Relaxed structures from a DFT study of these cases:
- Co (P63/mmc)
- pseudomorphic Co on Nb(110)

They can include metastable forms and reference structures, such as a clean host or a free molecule. Learned potentials proposed many of the starting structures, and made any amorphous part.

Whole layers (CoNb8, net moment 1.5 μB), relaxed in PBEsol with the first 2 atoms held:
9
Lattice="2.8331 0 0 1.8887 2.6711 0 0 0 38.0407" pbc="T T F"
Nb 0 0 1.986
Nb 0.944 1.336 4.3
Nb 0.003 0 6.612
Nb 0.95 1.335 8.921
Nb 1.897 2.671 11.232
Nb 0.955 1.336 13.546
Nb 0.013 0.002 15.847
Nb 0.959 1.338 18.203
Co 0.014 0.002 20.003

Whole layers (CoNb8, net moment 1.5 μB), relaxed in rev-vdW-DF2 with the first 2 atoms held:
9
Lattice="2.8514 0 0 1.9009 2.6883 0 0 0 38.2862" pbc="T T F"
Nb 0 0 1.999
Nb 0.951 1.344 4.327
Nb 0.002 0.001 6.655
Nb 0.954 1.347 8.978
Nb 0.005 0.003 11.305
Nb 0.957 1.349 13.633
Nb 0.008 0.006 15.949
Nb 0.959 1.351 18.317
Co 0.009 0.007 20.143

Whole layers (CoNb8, net moment 1.6 μB), relaxed in RPBE with the first 2 atoms held:
9
Lattice="2.8831 0 0 1.9221 2.7182 0 0 0 38.7117" pbc="T T F"
Nb 0 0 2.022
Nb 0.961 1.359 4.376
Nb 2.882 0 6.724
Nb 3.841 1.359 9.073
Nb 4.8 2.717 11.424
Nb 3.839 1.358 13.779
Nb 2.88 0.002 16.113
Nb 3.842 1.362 18.511
Co 2.882 0.002 20.377

Whole layers (CoNb8, net moment 1.7 μB), relaxed in r2SCAN+rVV10 with the first 2 atoms held:
9
Lattice="2.8524 0 0 1.9016 2.6893 0 0 0 38.3" pbc="T T F"
Nb 0 0 2
Nb 0.951 1.345 4.329
Nb 2.85 0.001 6.652
Nb 3.796 1.349 8.978
Nb 2.838 0.008 11.302
Nb 3.785 1.356 13.635
Nb 2.845 0.005 15.937
Nb 0.978 1.326 18.319
Co 2.083 2.561 20.226

Whole layers (Co2Nb8, net moment 3.8 μB), relaxed in r2SCAN+rVV10 with the first 2 atoms held:
10
Lattice="2.8524 0 0 1.9016 2.6893 0 0 0 38.3" pbc="T T F"
Nb 0 0 2
Nb 0.951 1.345 4.329
Nb 2.854 0.002 6.651
Nb 3.805 1.35 8.979
Nb 2.857 0.008 11.302
Nb 0.956 1.352 13.634
Nb 0.011 0.005 15.949
Nb 0.971 1.343 18.275
Co 2.025 2.614 20.255
Co 3.463 1.597 21.805

Whole layers (Co2Nb8, net moment 3.8 μB), relaxed in r2SCAN+rVV10 with the first 2 atoms held:
10
Lattice="2.8524 0 0 1.9016 2.6893 0 0 0 38.3" pbc="T T F"
Nb 0 0 2
Nb 0.951 1.345 4.329
Nb 1.902 2.689 6.651
Nb 0.952 1.344 8.98
Nb 1.903 2.689 11.303
Nb 0.951 1.345 13.635
Nb 2.848 0.004 15.95
Nb 3.79 1.356 18.277
Co 2.734 0.085 20.256
Co 1.295 1.103 21.805

Whole layers (Co2Nb8, net moment 3.4 μB), relaxed in PBEsol with the first 2 atoms held:
10
Lattice="2.8331 0 0 1.8887 2.6711 0 0 0 38.0407" pbc="T T F"
Nb 0 0 1.987
Nb 0.944 1.336 4.3
Nb 2.832 0.001 6.61
Nb 3.776 1.336 8.92
Nb 2.833 0 11.228
Nb 0.945 1.336 13.542
Nb 2.832 0.002 15.848
Nb 3.762 1.347 18.148
Co 2.74 0.067 20.109
Co 1.195 1.159 21.6

Whole layers (Co2Nb8, net moment 3.4 μB), relaxed in rev-vdW-DF2 with the first 2 atoms held:
10
Lattice="2.8514 0 0 1.9009 2.6883 0 0 0 38.2862" pbc="T T F"
Nb 0 0 1.999
Nb 0.951 1.344 4.327
Nb 2.851 0.001 6.654
Nb 3.801 1.345 8.979
Nb 2.851 0.002 11.303
Nb 3.801 1.347 13.633
Nb 2.848 0.005 15.954
Nb 3.784 1.36 18.268
Co 2.752 0.073 20.25
Co 1.219 1.158 21.77

Whole layers (Co2Nb8, net moment 3.5 μB), relaxed in RPBE with the first 2 atoms held:
10
Lattice="2.8831 0 0 1.9221 2.7182 0 0 0 38.7117" pbc="T T F"
Nb 0 0 2.021
Nb 0.961 1.359 4.376
Nb 1.921 2.716 6.724
Nb 0.96 1.355 9.076
Nb 1.92 2.712 11.426
Nb 0.959 1.351 13.782
Nb 1.918 2.71 16.126
Nb 3.828 1.359 18.461
Co 2.793 0.051 20.487
Co 1.256 1.138 22.06

Whole layers (Co3Nb8, net moment 5.9 μB), relaxed in r2SCAN+rVV10 with the first 2 atoms held:
11
Lattice="2.8524 0 0 1.9016 2.6893 0 0 0 38.3" pbc="T T F"
Nb 0 0 2
Nb 0.951 1.345 4.329
Nb 1.902 2.689 6.652
Nb 3.801 1.344 8.979
Nb 4.751 2.687 11.302
Nb 0.949 1.339 13.638
Nb 1.902 2.682 15.952
Nb 3.796 1.342 18.269
Co 2.833 0.007 20.263
Co 1.228 1.141 21.875
Co 2.575 2.205 23.419

Whole layers (Co3Nb8, net moment 5 μB), relaxed in PBEsol with the first 2 atoms held:
11
Lattice="2.8331 0 0 1.8887 2.6711 0 0 0 38.0407" pbc="T T F"
Nb 0 0 1.987
Nb 0.944 1.336 4.3
Nb 1.889 2.671 6.611
Nb 0.947 1.335 8.92
Nb 1.892 2.67 11.231
Nb 0.947 1.335 13.545
Nb 2.833 0.002 15.858
Nb 3.76 1.35 18.162
Co 2.785 0.037 20.072
Co 1.243 1.126 21.664
Co 2.761 0.053 23.136

Whole layers (Co3Nb8, net moment 5 μB), relaxed in rev-vdW-DF2 with the first 2 atoms held:
11
Lattice="2.8514 0 0 1.9009 2.6883 0 0 0 38.2862" pbc="T T F"
Nb 0 0 1.999
Nb 0.951 1.344 4.327
Nb 1.902 2.688 6.655
Nb 0.952 1.343 8.978
Nb 1.903 2.687 11.304
Nb 0.952 1.344 13.632
Nb 2.85 0.001 15.959
Nb 3.782 1.358 18.276
Co 2.804 0.034 20.207
Co 1.263 1.123 21.822
Co 2.783 0.049 23.32

Whole layers (Co3Nb8, net moment 5.3 μB), relaxed in RPBE with the first 2 atoms held:
11
Lattice="2.8831 0 0 1.9221 2.7182 0 0 0 38.7117" pbc="T T F"
Nb 0 0 2.021
Nb 0.961 1.359 4.376
Nb 1.921 2.716 6.724
Nb 0.959 1.354 9.074
Nb 1.919 2.71 11.425
Nb 0.958 1.348 13.78
Nb 1.917 2.706 16.129
Nb 3.826 1.355 18.461
Co 2.852 0.005 20.451
Co 1.268 1.124 22.12
Co 2.812 0.033 23.678

Whole layers (Co3Nb8, net moment 5.8 μB), relaxed in r2SCAN+rVV10 with the first 2 atoms held:
11
Lattice="2.8524 0 0 1.9016 2.6893 0 0 0 38.3" pbc="T T F"
Nb 0 0 2
Nb 0.951 1.345 4.329
Nb 0.002 0 6.652
Nb 0.954 1.345 8.979
Nb 1.907 2.689 11.303
Nb 0.957 1.345 13.638
Nb 0.004 0.003 15.954
Nb 3.798 1.356 18.263
Co 2.821 0.03 20.243
Co 1.274 1.124 21.829
Co 2.73 0.095 23.395

Whole layers (CoNb8, net moment 1.9 μB), relaxed in r2SCAN+rVV10 with the first 2 atoms held:
9
Lattice="2.8524 0 0 1.9016 2.6893 0 0 0 38.3" pbc="T T F"
Nb 0 0 2
Nb 0.951 1.345 4.329
Nb 0.001 0.001 6.651
Nb 0.954 1.346 8.979
Nb 0.004 0.001 11.302
Nb 0.954 1.344 13.629
Nb 1.904 2.688 15.936
Co 0.952 1.343 17.909
Nb 1.903 2.688 19.726

Whole layers (CoNb8, net moment 0.4 μB), relaxed in PBEsol with the first 2 atoms held:
9
Lattice="2.8331 0 0 1.8887 2.6711 0 0 0 38.0407" pbc="T T F"
Nb 0 0 1.986
Nb 0.944 1.336 4.3
Nb 0.001 0.001 6.611
Nb 0.946 1.338 8.919
Nb 0.003 0.004 11.232
Nb 0.948 1.341 13.536
Nb 0.004 0.005 15.842
Co 0.949 1.341 17.748
Nb 0.004 0.006 19.561

Whole layers (CoNb8, net moment 0.6 μB), relaxed in rev-vdW-DF2 with the first 2 atoms held:
9
Lattice="2.8514 0 0 1.9009 2.6883 0 0 0 38.2862" pbc="T T F"
Nb 0 0 1.999
Nb 0.951 1.344 4.327
Nb 1.901 2.688 6.654
Nb 0.949 1.342 8.977
Nb 4.749 2.685 11.303
Nb 0.947 1.34 13.624
Nb 4.749 2.684 15.941
Co 3.798 1.34 17.868
Nb 4.749 2.684 19.701

Whole layers (CoNb8, net moment 1 μB), relaxed in RPBE with the first 2 atoms held:
9
Lattice="2.8831 0 0 1.9221 2.7182 0 0 0 38.7117" pbc="T T F"
Nb 0 0 2.022
Nb 0.961 1.359 4.376
Nb 2.882 0.001 6.722
Nb 3.841 1.36 9.072
Nb 2.88 0.001 11.423
Nb 3.841 1.36 13.772
Nb 2.879 0.001 16.104
Co 3.84 1.36 18.079
Nb 2.878 0.002 19.938
